Relaxed crystal structures

Li3CuTa8O22 (R3), relaxed in r2SCANh:
{"group": "R3", "cell": {"a": 6.203, "c": 36.525}, "sites": [["Cu", "3a", 0, 0, 0.153], ["Li", "3a", 0, 0, 0.8523], ["Li", "3a", 0, 0, 0.3521], ["Li", "3a", 0, 0, 0.6477], ["Ta", "3a", 0, 0, 0], ["Ta", "3a", 0, 0, 0.5001], ["Ta", "9b", 0.3587, 0.0001, 0.25], ["Ta", "9b", 0.6411, -0.0003, 0.7497], ["O", "3a", 0, 0, 0.0905], ["O", "3a", 0, 0, 0.9067], ["O", "3a", 0, 0, 0.4069], ["O", "3a", 0, 0, 0.5933], ["O", "9b", 0.7557, -0.0001, 0.25], ["O", "9b", 0.2439, 0.0004, 0.75], ["O", "9b", 0.0589, 0.2874, 0.531], ["O", "9b", 0.9376, 0.71, 0.469], ["O", "9b", 0.7107, 0.9427, 0.0307], ["O", "9b", 0.2866, 0.0573, 0.9689]]}

Li4AuTa7O22 (R-3), relaxed in r2SCANh:
{"group": "R-3", "cell": {"a": 6.201, "c": 36.074}, "sites": [["Li", "6c", 0, 0, 0.1472], ["Li", "6c", 0, 0, 0.3482], ["Au", "3a", 0, 0, 0], ["Ta", "3b", 0, 0, 0.5], ["Ta", "18f", 0.3583, -0.0003, 0.2509], ["O", "6c", 0, 0, 0.0916], ["O", "6c", 0, 0, 0.405], ["O", "18f", 0.7561, -0.0001, 0.2505], ["O", "18f", 0.0609, 0.2887, 0.5313], ["O", "18f", 0.7047, 0.939, 0.0294]]}

Li4RhTa7O22 (C2), relaxed in r2SCANh:
{"group": "C2", "cell": {"a": 10.514, "b": 6.298, "c": 12.612, "beta": 106.25}, "sites": [["Rh", "2a", 0, 0.336, 0], ["Ta", "4c", 0.1837, 0.8304, 0.0052], ["Ta", "2b", 0, 0.1461, 0.5], ["Ta", "4c", 0.3184, 0.1776, 0.5009], ["Ta", "4c", 0.2479, -0.0052, 0.7514], ["Li", "4c", 0.101, -0.0089, 0.3014], ["Li", "4c", 0.4156, 0.0249, 0.1907], ["O", "2a", 0, 0.8233, 0], ["O", "4c", 0.3566, 0.6467, 0.0015], ["O", "2b", 0, 0.7217, 0.5], ["O", "4c", 0.6288, 0.869, 0.5046], ["O", "4c", 0.1545, -0.0061, 0.4686], ["O", "4c", 0.3549, 0.0154, 0.0263], ["O", "4c", 0.4257, 0.8811, 0.8464], ["O", "4c", 0.1589, 0.8372, 0.8423], ["O", "4c", 0.2572, 0.2634, 0.8383], ["O", "4c", 0.0754, 0.0818, 0.6565], ["O", "4c", 0.344, 0.1582, 0.6603], ["O", "4c", 0.248, 0.7433, 0.6572]]}

Li4Ta7TeO22 (R-3), relaxed in r2SCANh:
{"group": "R-3", "cell": {"a": 6.211, "c": 73.335}, "sites": [["Li", "6c", 0, 0, 0.073], ["Li", "6c", 0, 0, 0.1776], ["Li", "6c", 0, 0, 0.3254], ["Li", "6c", 0, 0, 0.4257], ["Ta", "6c", 0, 0, 0.2495], ["Ta", "18f", 0.0006, 0.3574, 0.1244], ["Ta", "18f", 0.002, 0.6421, 0.3747], ["Te", "3a", 0, 0, 0], ["Te", "3b", 0, 0, 0.5], ["O", "6c", 0, 0, 0.0453], ["O", "6c", 0, 0, 0.2061], ["O", "6c", 0, 0, 0.2984], ["O", "6c", 0, 0, 0.4529], ["O", "18f", 0.0002, 0.7564, 0.1235], ["O", "18f", 0.0003, 0.7561, 0.6259], ["O", "18f", 0.0215, 0.4165, 0.15], ["O", "18f", 0.0422, 0.6057, 0.9027], ["O", "18f", 0.0467, 0.6089, 0.3998], ["O", "18f", 0.0502, 0.4424, 0.6523]]}

Li7Au2Ta15O44 (P1), relaxed in r2SCANh:
{"group": "P1", "cell": {"a": 12.614, "b": 6.184, "c": 12.691, "alpha": 90.79, "beta": 75.04, "gamma": 120.87}, "sites": [["Au", "1a", 0.0023, 0.0054, -0.004], ["Au", "1a", 0.2503, 0.5043, 0.4982], ["Li", "1a", 0.8505, 0.8615, 0.4351], ["Li", "1a", 0.1888, -0.0081, 0.5269], ["Li", "1a", 0.6452, 0.1335, 0.561], ["Li", "1a", 0.1519, 0.6617, 0.0482], ["Li", "1a", 0.6445, 0.6306, 0.0528], ["Li", "1a", 0.3423, 0.3591, 0.9485], ["Li", "1a", 0.8729, 0.3796, 0.9506], ["Ta", "1a", 0.4959, -0.0052, 0.0039], ["Ta", "1a", -0.0203, 0.487, 0.4936], ["Ta", "1a", 0.5158, 0.5019, 0.5033], ["Ta", "1a", 0.4253, 0.7469, 0.7519], ["Ta", "1a", 0.9274, 0.7504, 0.7489], ["Ta", "1a", 0.2522, 0.1092, 0.7494], ["Ta", "1a", 0.749, 0.1079, 0.7569], ["Ta", "1a", 0.0704, 0.3818, 0.7469], ["Ta", "1a", 0.5691, 0.3839, 0.7561], ["Ta", "1a", 0.0753, 0.2548, 0.2427], ["Ta", "1a", 0.5733, 0.2485, 0.2507], ["Ta", "1a", 0.2487, 0.8924, 0.2519], ["Ta", "1a", 0.7504, 0.8904, 0.2427], ["Ta", "1a", 0.4296, 0.6179, 0.2514], ["Ta", "1a", 0.9316, 0.6171, 0.2411], ["O", "1a", 0.4041, 0.9116, 0.2797], ["O", "1a", 0.9083, 0.9154, 0.2684], ["O", "1a", 0.0958, 0.0885, 0.7215], ["O", "1a", 0.5936, 0.0872, 0.7257], ["O", "1a", 0.0909, 0.5951, 0.216], ["O", "1a", 0.5904, 0.5911, 0.2182], ["O", "1a", 0.4089, 0.4066, 0.7823], ["O", "1a", 0.9106, 0.41, 0.7819], ["O", "1a", 0.1405, 0.749, 0.7441], ["O", "1a", 0.6378, 0.747, 0.7543], ["O", "1a", 0.252, 0.4972, 0.7477], ["O", "1a", 0.7505, 0.4967, 0.7537], ["O", "1a", 0.3768, 1.0002, 0.7557], ["O", "1a", 0.8787, 1.0045, 0.7499], ["O", "1a", 0.36, 0.2525, 0.2537], ["O", "1a", 0.8637, 0.2544, 0.242], ["O", "1a", 0.2477, 0.5063, 0.2501], ["O", "1a", 0.7519, 0.5047, 0.2426], ["O", "1a", 0.1242, 0.0041, 0.2427], ["O", "1a", 0.6224, -0.0043, 0.2471], ["O", "1a", 0.505, 0.7543, 0.5971], ["O", "1a", 0.9942, 0.7455, 0.5943], ["O", "1a", 0.337, 0.2258, 0.5936], ["O", "1a", 0.8187, 0.2288, 0.5937], ["O", "1a", 0.0729, 0.4132, 0.5901], ["O", "1a", 0.5929, 0.4122, 0.5936], ["O", "1a", -0.0059, 0.2443, 0.3997], ["O", "1a", 0.5166, 0.2643, 0.4035], ["O", "1a", 0.1574, 0.774, 0.4067], ["O", "1a", 0.6819, 0.7747, 0.4037], ["O", "1a", 0.4266, 0.5856, 0.4082], ["O", "1a", 0.9048, 0.5872, 0.4041], ["O", "1a", 0.3245, 0.9128, 0.0926], ["O", "1a", 0.8245, 0.9116, 0.085], ["O", "1a", 0.4918, 0.7296, 0.0939], ["O", "1a", 0.9994, 0.736, 0.0833], ["O", "1a", 0.0893, 0.2749, 0.0856], ["O", "1a", 0.5819, 0.2548, 0.0936], ["O", "1a", 0.1781, 0.094, 0.9094], ["O", "1a", 0.6712, 0.0819, 0.9098], ["O", "1a", 0.0051, 0.272, 0.9069], ["O", "1a", 0.5058, 0.2652, 0.911], ["O", "1a", 0.4132, 0.7389, 0.9086], ["O", "1a", 0.9182, 0.7379, 0.9068]]}

Li7Ag2Ta15O44 (R3), relaxed in r2SCAN:
{"group": "R3", "cell": {"a": 6.22, "c": 72.799}, "sites": [["Ag", "3a", 0, 0, -0.0001], ["Ta", "3a", 0, 0, 0.5003], ["Ta", "3a", 0, 0, 0.2504], ["Ta", "3a", 0, 0, 0.7492], ["Ta", "9b", 0.6409, 0.0004, 0.1246], ["Ta", "9b", 0.642, -0.0002, 0.6257], ["Ta", "9b", 0.3582, 0.0005, 0.3741], ["Ta", "9b", 0.3587, -0.002, 0.8753], ["Li", "3a", 0, 0, 0.073], ["Ag", "3a", 0, 0, 0.1654], ["Li", "3a", 0, 0, 0.3263], ["Li", "3a", 0, 0, 0.4256], ["Li", "3a", 0, 0, 0.5742], ["Li", "3a", 0, 0, 0.6736], ["Li", "3a", 0, 0, 0.824], ["Li", "3a", 0, 0, 0.9269], ["O", "3a", 0, 0, 0.0455], ["O", "3a", 0, 0, 0.2039], ["O", "3a", 0, 0, 0.2978], ["O", "3a", 0, 0, 0.4531], ["O", "3a", 0, 0, 0.547], ["O", "3a", 0, 0, 0.7024], ["O", "3a", 0, 0, 0.7964], ["O", "3a", 0, 0, 0.9546], ["O", "9b", 0.2445, 0.0001, 0.1247], ["O", "9b", 0.2433, 0, 0.6255], ["O", "9b", 0.7566, -0.0001, 0.3745], ["O", "9b", 0.7551, -0.0002, 0.8754], ["O", "9b", 0.9395, 0.7118, 0.2662], ["O", "9b", 0.9418, 0.713, 0.765], ["O", "9b", 0.0573, 0.2875, 0.2351], ["O", "9b", 0.0607, 0.2888, 0.7339], ["O", "9b", 0.2994, 0.0642, 0.0147], ["O", "9b", 0.7007, 0.9352, 0.9854], ["O", "9b", 0.2784, 0.0449, 0.5156], ["O", "9b", 0.7124, 0.9486, 0.4844]]}

Li7Ag2Ta15O44 (R3), relaxed in r2SCANh:
{"group": "R3", "cell": {"a": 6.203, "c": 72.632}, "sites": [["Ag", "3a", 0, 0, -0.0001], ["Ta", "3a", 0, 0, 0.5003], ["Ta", "3a", 0, 0, 0.2504], ["Ta", "3a", 0, 0, 0.7492], ["Ta", "9b", 0.6407, 0.0004, 0.1245], ["Ta", "9b", 0.6416, -0.0001, 0.6257], ["Ta", "9b", 0.3585, 0.0004, 0.3741], ["Ta", "9b", 0.3589, -0.0019, 0.8753], ["Li", "3a", 0, 0, 0.073], ["Ag", "3a", 0, 0, 0.1653], ["Li", "3a", 0, 0, 0.3262], ["Li", "3a", 0, 0, 0.4255], ["Li", "3a", 0, 0, 0.5742], ["Li", "3a", 0, 0, 0.6737], ["Li", "3a", 0, 0, 0.824], ["Li", "3a", 0, 0, 0.9269], ["O", "3a", 0, 0, 0.0455], ["O", "3a", 0, 0, 0.2039], ["O", "3a", 0, 0, 0.2979], ["O", "3a", 0, 0, 0.453], ["O", "3a", 0, 0, 0.547], ["O", "3a", 0, 0, 0.7022], ["O", "3a", 0, 0, 0.7964], ["O", "3a", 0, 0, 0.9545], ["O", "9b", 0.2448, 0.0001, 0.1246], ["O", "9b", 0.2438, 0.0001, 0.6256], ["O", "9b", 0.7561, -0.0001, 0.3744], ["O", "9b", 0.7546, -0.0002, 0.8754], ["O", "9b", 0.9398, 0.7118, 0.2662], ["O", "9b", 0.9417, 0.7129, 0.765], ["O", "9b", 0.0571, 0.2875, 0.2351], ["O", "9b", 0.0604, 0.2887, 0.7338], ["O", "9b", 0.2972, 0.0632, 0.0146], ["O", "9b", 0.703, 0.9362, 0.9854], ["O", "9b", 0.2782, 0.0444, 0.5156], ["O", "9b", 0.7125, 0.9483, 0.4843]]}

Li4Ta7PoO22 (R-3), relaxed in r2SCAN:
{"group": "R-3", "cell": {"a": 6.243, "c": 74.193}, "sites": [["Li", "6c", 0, 0, 0.0731], ["Li", "6c", 0, 0, 0.1787], ["Li", "6c", 0, 0, 0.3243], ["Li", "6c", 0, 0, 0.4257], ["Ta", "6c", 0, 0, 0.2494], ["Ta", "18f", 0.0001, 0.356, 0.124], ["Ta", "18f", 0.0027, 0.6444, 0.3753], ["Po", "3a", 0, 0, 0], ["Po", "3b", 0, 0, 0.5], ["O", "6c", 0, 0, 0.045], ["O", "6c", 0, 0, 0.2069], ["O", "6c", 0, 0, 0.2971], ["O", "6c", 0, 0, 0.4529], ["O", "18f", 0.0005, 0.7576, 0.1231], ["O", "18f", 0.0008, 0.7579, 0.6252], ["O", "18f", 0.0155, 0.4115, 0.1493], ["O", "18f", 0.0418, 0.6044, 0.9028], ["O", "18f", 0.0451, 0.6064, 0.4002], ["O", "18f", 0.0312, 0.4282, 0.6516]]}

Li4Ta7PoO22 (R-3), relaxed in r2SCANh:
{"group": "R-3", "cell": {"a": 6.227, "c": 74.018}, "sites": [["Li", "6c", 0, 0, 0.0732], ["Li", "6c", 0, 0, 0.1787], ["Li", "6c", 0, 0, 0.3244], ["Li", "6c", 0, 0, 0.4257], ["Ta", "6c", 0, 0, 0.2495], ["Ta", "18f", 0.0002, 0.3561, 0.124], ["Ta", "18f", 0.0027, 0.6442, 0.3752], ["Po", "3a", 0, 0, 0], ["Po", "3b", 0, 0, 0.5], ["O", "6c", 0, 0, 0.0449], ["O", "6c", 0, 0, 0.2069], ["O", "6c", 0, 0, 0.2972], ["O", "6c", 0, 0, 0.4528], ["O", "18f", 0.0005, 0.7573, 0.1231], ["O", "18f", 0.0008, 0.7576, 0.6253], ["O", "18f", 0.0159, 0.412, 0.1493], ["O", "18f", 0.0419, 0.6046, 0.9028], ["O", "18f", 0.0451, 0.6066, 0.4001], ["O", "18f", 0.0328, 0.4295, 0.6516]]}

Li4Ta7PoO22 (R3), relaxed in r2SCANh:
{"group": "R3", "cell": {"a": 6.226, "c": 73.918}, "sites": [["Po", "3a", 0, 0, 0], ["Po", "3a", 0, 0, 0.2487], ["Ta", "3a", 0, 0, 0.4992], ["Ta", "3a", 0, 0, 0.7503], ["Ta", "9b", 0.6416, -0.0014, 0.1243], ["Ta", "9b", 0.644, 0, 0.625], ["Ta", "9b", 0.3562, -0.0017, 0.3755], ["Ta", "9b", 0.3564, 0.0004, 0.873], ["Li", "3a", 0, 0, 0.0734], ["Li", "3a", 0, 0, 0.1748], ["Li", "3a", 0, 0, 0.3245], ["Li", "3a", 0, 0, 0.4258], ["Li", "3a", 0, 0, 0.5707], ["Li", "3a", 0, 0, 0.6758], ["Li", "3a", 0, 0, 0.8224], ["Li", "3a", 0, 0, 0.927], ["O", "3a", 0, 0, 0.0458], ["O", "3a", 0, 0, 0.2022], ["O", "3a", 0, 0, 0.2964], ["O", "3a", 0, 0, 0.4523], ["O", "3a", 0, 0, 0.543], ["O", "3a", 0, 0, 0.7035], ["O", "3a", 0, 0, 0.7953], ["O", "3a", 0, 0, 0.9581], ["O", "9b", 0.2435, 0.0004, 0.1239], ["O", "9b", 0.2436, 0.0009, 0.626], ["O", "9b", 0.7576, 0.0005, 0.3753], ["O", "9b", 0.7571, -0.0006, 0.8725], ["O", "9b", 0.932, 0.6726, 0.2667], ["O", "9b", 0.9408, 0.7126, 0.7647], ["O", "9b", 0.0635, 0.3125, 0.232], ["O", "9b", 0.0602, 0.2884, 0.7341], ["O", "9b", 0.2978, 0.0628, 0.0158], ["O", "9b", 0.6934, 0.9369, 0.986], ["O", "9b", 0.2905, 0.0616, 0.5134], ["O", "9b", 0.7139, 0.9423, 0.4829]]}

Li4Ta7PoO22 (P1), relaxed in r2SCANh:
{"group": "P1", "cell": {"a": 6.325, "b": 6.21, "c": 25.645, "alpha": 90.02, "beta": 75.64, "gamma": 120.45}, "sites": [["Po", "1a", 0.0007, -0.0083, -0.0036], ["Po", "1a", 0.1506, 0.2477, 0.131], ["Li", "1a", 0.6792, 0.8416, 0.2276], ["Li", "1a", 0.7055, 0.8608, 0.7185], ["Li", "1a", 0.2874, 0.1503, 0.2822], ["Li", "1a", 0.2979, 0.142, 0.7764], ["Li", "1a", 0.2856, 0.6473, 0.0341], ["Li", "1a", 0.2877, 0.6458, 0.5293], ["Li", "1a", 0.7151, 0.3543, 0.472], ["Li", "1a", 0.7125, 0.3465, 0.9641], ["Ta", "1a", 0.0026, 0.0039, 0.5014], ["Ta", "1a", -0.0022, 0.5148, 0.2546], ["Ta", "1a", 0.0031, 0.4997, 0.7478], ["Ta", "1a", 0.8456, 0.7512, 0.3792], ["Ta", "1a", 0.8507, 0.7466, 0.8703], ["Ta", "1a", 0.4984, 0.112, 0.377], ["Ta", "1a", 0.5049, 0.1076, 0.8703], ["Ta", "1a", 0.1409, 0.3932, 0.3766], ["Ta", "1a", 0.1455, 0.3911, 0.8703], ["Ta", "1a", 0.1529, 0.2518, 0.6242], ["Ta", "1a", 0.4973, 0.8887, 0.1274], ["Ta", "1a", 0.502, 0.8911, 0.6235], ["Ta", "1a", 0.8553, 0.6068, 0.1291], ["Ta", "1a", 0.8603, 0.6099, 0.6246], ["O", "1a", 0.8083, 0.9109, 0.1418], ["O", "1a", 0.8158, 0.9114, 0.6379], ["O", "1a", 0.1837, 0.09, 0.3625], ["O", "1a", 0.1858, 0.0861, 0.859], ["O", "1a", 0.1643, 0.5792, 0.1205], ["O", "1a", 0.1847, 0.5922, 0.6094], ["O", "1a", 0.8158, 0.4096, 0.3913], ["O", "1a", 0.8247, 0.4095, 0.8816], ["O", "1a", 0.2703, 0.7509, 0.3772], ["O", "1a", 0.2797, 0.7501, 0.8685], ["O", "1a", 0.4998, 0.4996, 0.376], ["O", "1a", 0.5037, 0.498, 0.8693], ["O", "1a", 0.7418, 0.9955, 0.3786], ["O", "1a", 0.7505, 0.9947, 0.8703], ["O", "1a", 0.7009, 0.2439, 0.1316], ["O", "1a", 0.729, 0.2513, 0.6239], ["O", "1a", 0.5021, 0.5237, 0.1324], ["O", "1a", 0.5016, 0.5015, 0.6245], ["O", "1a", 0.222, 0.967, 0.1314], ["O", "1a", 0.2557, 0.0042, 0.6228], ["O", "1a", 0.9935, 0.7574, 0.3002], ["O", "1a", 1.0027, 0.7592, 0.7931], ["O", "1a", 0.6524, 0.2348, 0.2992], ["O", "1a", 0.6535, 0.2382, 0.792], ["O", "1a", 0.1614, 0.4112, 0.2997], ["O", "1a", 0.1661, 0.4041, 0.7921], ["O", "1a", 0.9984, 0.2172, 0.2109], ["O", "1a", 0.0055, 0.2445, 0.7006], ["O", "1a", 0.3395, 0.7548, 0.208], ["O", "1a", 0.3496, 0.7623, 0.7011], ["O", "1a", 0.8247, 0.5825, 0.2089], ["O", "1a", 0.8404, 0.5924, 0.7012], ["O", "1a", 0.6052, 0.904, 0.0519], ["O", "1a", 0.6544, 0.9121, 0.5459], ["O", "1a", 0.9873, 0.7007, 0.0526], ["O", "1a", 0.9946, 0.74, 0.5462], ["O", "1a", 0.2139, 0.2891, 0.0513], ["O", "1a", 0.1661, 0.2589, 0.5466], ["O", "1a", 0.345, 0.0906, 0.4545], ["O", "1a", 0.374, 0.088, 0.9484], ["O", "1a", 0.0069, 0.2625, 0.4544], ["O", "1a", 0.0047, 0.2792, 0.9479], ["O", "1a", 0.8316, 0.742, 0.4547], ["O", "1a", 0.8217, 0.7169, 0.9483]]}

Li6Ag3Ta15O44 (R-3), relaxed in r2SCAN:
{"group": "R-3", "cell": {"a": 6.223, "c": 72.862}, "sites": [["Ag", "3a", 0, 0, 0], ["Ag", "6c", 0, 0, 0.0838], ["Ta", "3b", 0, 0, 0.5], ["Ta", "6c", 0, 0, 0.251], ["Ta", "18f", 0.6409, -0.0001, 0.1248], ["Ta", "18f", 0.3601, 0.0027, 0.3741], ["Li", "6c", 0, 0, 0.1762], ["Li", "6c", 0, 0, 0.3263], ["Li", "6c", 0, 0, 0.4255], ["O", "6c", 0, 0, 0.0451], ["O", "6c", 0, 0, 0.2036], ["O", "6c", 0, 0, 0.2976], ["O", "6c", 0, 0, 0.4531], ["O", "18f", 0.2442, -0.0001, 0.1248], ["O", "18f", 0.7562, -0.0001, 0.3744], ["O", "18f", 0.9509, 0.72, 0.2661], ["O", "18f", 0.0522, 0.2876, 0.2348], ["O", "18f", 0.301, 0.0653, 0.0146], ["O", "18f", 0.2873, 0.0582, 0.5156]]}
